Relaxed point defects in Al2Te3 (Cc)

Each is one defect in a periodic cell, named by the atoms that it adds and removes. Nearby atoms may have rearranged, and its site needn't be the most stable one. Unless it was free, the lattice is the bulk crystal's, which may come from another functional.

Al in place of one Te atom (Al21Te29, charge -3), loosely relaxed in r2SCAN:
50
Lattice="-9.6471 0 6.8912 -8.6575 -6.4348 -6.9217 8.6575 -6.4348 6.9217" pbc="T T T"
Te -8.414 -5.429 -4.233
Al -9.746 -7.553 -3.495
Te -9.542 -7.4 -0.873
Te -13.266 -5.378 -0.945
Te -6.125 -5.294 -0.943
Te -6.025 -9.617 -0.814
Te -2.271 -7.45 -0.801
Te -2.357 -3.184 -0.836
Al -10.708 -4.806 -0.375
Al -7.675 -3.219 -0.294
Al -3.762 -5.345 -0.034
Al -0.027 -11.793 0.093
Al -3.469 -9.66 0.085
Te -3.461 -1.184 2.444
Te -14.495 -7.583 2.468
Te -7.188 -7.569 2.504
Te -10.7 -5.508 2.507
Te -10.799 -9.731 2.641
Te 0.156 -7.761 2.562
Te -3.38 -5.465 2.622
Te 0.168 -3.363 2.645
Te -7.127 -3.285 2.568
Te -3.4 -9.716 2.709
Al -4.785 -7.621 3.385
Al -12.118 -7.512 3.425
Al -11.873 -3.365 3.385
Al 2.729 -3.257 3.443
Al -4.629 -3.243 3.417
Al -8.238 -9.702 3.451
Al 2.487 -7.541 3.478
Al -0.838 -9.613 4.3
Te -8.375 -5.351 5.91
Te -1.026 -5.36 5.998
Te 6.296 -5.304 5.962
Te -8.328 -9.628 6.119
Te -4.564 -7.461 6.071
Te 2.801 -7.518 6.104
Te -4.648 -3.193 6.099
Te -8.22 -1.013 6.095
Al -1.436 -8.777 6.653
Al -5.739 -9.74 6.867
Al -6.011 -5.362 6.861
Al 1.396 -5.424 6.857
Al -9.449 -3.241 6.871
Al -2.062 -3.163 6.881
Te -2.13 -7.597 9.426
Te -5.779 -9.707 9.547
Te -5.682 -5.461 9.512
Te 1.677 -5.463 9.54
Al 0.287 -7.603 10.349

Al in place of one Te atom (Al21Te29, charge +2, atomic moments summing to 0.4 μB), loosely relaxed in r2SCAN:
50
Lattice="-9.6471 0 6.8912 -8.6575 -6.4348 -6.9217 8.6575 -6.4348 6.9217" pbc="T T T"
Te -8.345 -5.452 -4.252
Al -9.87 -7.52 -3.418
Te -13.336 -5.352 -0.992
Te -6.057 -5.357 -0.944
Te -6.036 -9.551 -0.753
Te -2.245 -7.468 -0.756
Te -9.558 -7.428 -0.782
Te -2.367 -3.186 -0.744
Al -10.948 -5.258 -0.095
Al -7.121 -3.201 -0.078
Al -3.491 -9.712 -0.001
Al -3.708 -5.358 0.034
Al -0.044 -11.96 0.061
Al 0.119 -3.307 0.152
Al 0.577 -7.767 1.44
Te -14.498 -7.465 2.516
Te -3.551 -1.1 2.486
Te -7.231 -7.457 2.579
Te -10.655 -5.377 2.594
Te -7.164 -3.256 2.614
Te -10.873 -9.689 2.704
Te -3.511 -9.713 2.66
Te -3.345 -5.457 2.676
Te 0.153 -3.301 2.798
Al -0.908 -9.554 3.176
Al 2.588 -7.459 3.299
Al -12.113 -7.461 3.427
Al -4.611 -3.226 3.437
Al -8.322 -9.575 3.461
Al -4.837 -7.527 3.465
Al -11.873 -3.197 3.47
Al 2.75 -3.16 3.502
Te -0.967 -9.487 5.912
Te 2.679 -7.388 5.974
Te 6.286 -5.379 5.97
Te -4.491 -7.475 6.124
Te -1.102 -5.323 6.054
Te -4.776 -3.148 6.113
Te -8.199 -1.165 6.113
Te -8.303 -9.686 6.286
Te -8.478 -5.697 6.428
Al -2.19 -3.184 6.942
Al -5.669 -9.691 6.983
Al -5.899 -5.396 6.972
Al 1.285 -5.291 6.956
Te -2.179 -7.538 9.364
Te -5.8 -9.74 9.632
Te -5.567 -5.351 9.597
Te 1.613 -5.375 9.644
Al 0.17 -7.529 10.358

Al in place of one Te atom (Al21Te29, charge +4, atomic moments summing to 0.6 μB), relaxed in r2SCAN:
50
Lattice="-9.6471 0 6.8912 -8.6575 -6.4348 -6.9217 8.6575 -6.4348 6.9217" pbc="T T T"
Al -9.788 -7.73 -3.323
Te -13.315 -5.422 -0.995
Te -5.976 -5.484 -0.923
Te -6.037 -9.548 -0.801
Te -2.074 -7.4 -0.808
Te -9.496 -7.444 -0.747
Te -2.294 -3.13 -0.726
Al -7.027 -3.266 -0.07
Al -3.512 -9.441 -0.003
Al -3.574 -5.353 0.027
Al -10.967 -5.319 -0.008
Al -1.902 -11.866 2.31
Te 0.268 -7.712 2.285
Te -7.152 -7.405 2.424
Te -3.479 -1.302 2.516
Te -14.525 -7.321 2.628
Te -10.596 -5.231 2.636
Te -7.124 -3.378 2.625
Te 0.275 -3.292 2.647
Te -10.808 -9.571 2.662
Te -3.528 -9.562 2.694
Te -3.26 -5.435 2.711
Al -8.199 -9.59 3.311
Al 2.567 -7.506 3.432
Al -12.065 -7.333 3.432
Al 2.816 -3.157 3.469
Al -11.86 -3.034 3.519
Al -0.96 -9.513 3.571
Al -4.891 -7.349 3.584
Al -4.656 -3.368 3.612
Te -8.475 -9.866 5.915
Te -8.297 -5.468 5.974
Te -1.048 -5.384 5.995
Te 2.809 -7.473 6.07
Te -0.964 -9.556 6.196
Te -4.579 -7.54 6.189
Te -4.693 -3.165 6.235
Te -7.991 -1.087 6.183
Te 6.163 -5.429 6.627
Al -9.351 -3.294 6.831
Al -5.872 -9.796 6.856
Al 1.355 -5.374 6.86
Al -2.107 -3.257 6.925
Al -5.952 -5.394 6.984
Te 1.821 -5.35 9.479
Te -5.723 -9.661 9.57
Te -5.6 -5.394 9.623
Te -1.963 -7.077 9.948
Al 0.583 -7.529 10.412
Al -1.154 -5.785 12.339

Al in place of one Te atom (Al21Te29, charge -2, atomic moments summing to 0.3 μB), loosely relaxed in r2SCAN:
50
Lattice="-9.6471 0 6.8912 -8.6575 -6.4348 -6.9217 8.6575 -6.4348 6.9217" pbc="T T T"
Te -8.427 -5.296 -4.2
Al -9.771 -7.44 -3.452
Te -13.467 -5.437 -0.887
Te -6.065 -5.259 -0.94
Te -2.337 -3.134 -0.853
Te -6.058 -9.57 -0.808
Te -2.258 -7.458 -0.797
Te -9.592 -7.408 -0.805
Al -11.016 -5.153 -0.069
Al -3.703 -5.317 -0.043
Al -7.295 -3.14 -0.02
Al -0.033 -11.736 0.103
Al -3.508 -9.633 0.055
Te 0.197 -7.547 2.433
Te -14.532 -7.587 2.475
Te -7.228 -7.546 2.495
Te -3.466 -1.133 2.467
Te -10.735 -5.589 2.624
Te -3.344 -5.454 2.623
Te -10.809 -9.813 2.658
Te -3.497 -9.682 2.693
Te -7.031 -3.301 2.693
Te 0.135 -3.244 2.661
Al -12.172 -7.622 3.446
Al -4.839 -7.543 3.398
Al -11.881 -3.351 3.371
Al 2.697 -3.261 3.449
Al -8.254 -9.692 3.455
Al 2.502 -7.52 3.474
Al -4.525 -3.226 3.48
Al -0.984 -9.433 3.852
Te -0.995 -5.384 5.943
Te -8.363 -5.305 5.944
Te 6.275 -5.29 6.005
Te -8.369 -9.565 6.114
Te -4.553 -7.47 6.063
Te 2.873 -7.432 6.108
Te -4.618 -3.199 6.143
Te -8.282 -0.965 6.054
Al -1.124 -9.435 6.409
Al -5.8 -9.695 6.876
Al -5.991 -5.368 6.889
Al 1.387 -5.383 6.871
Al -9.443 -3.187 6.883
Al -2.048 -3.241 6.903
Te -1.984 -7.863 9.033
Te 1.662 -5.454 9.54
Te -5.655 -5.449 9.542
Te -5.801 -9.701 9.554
Al 0.257 -7.606 10.311
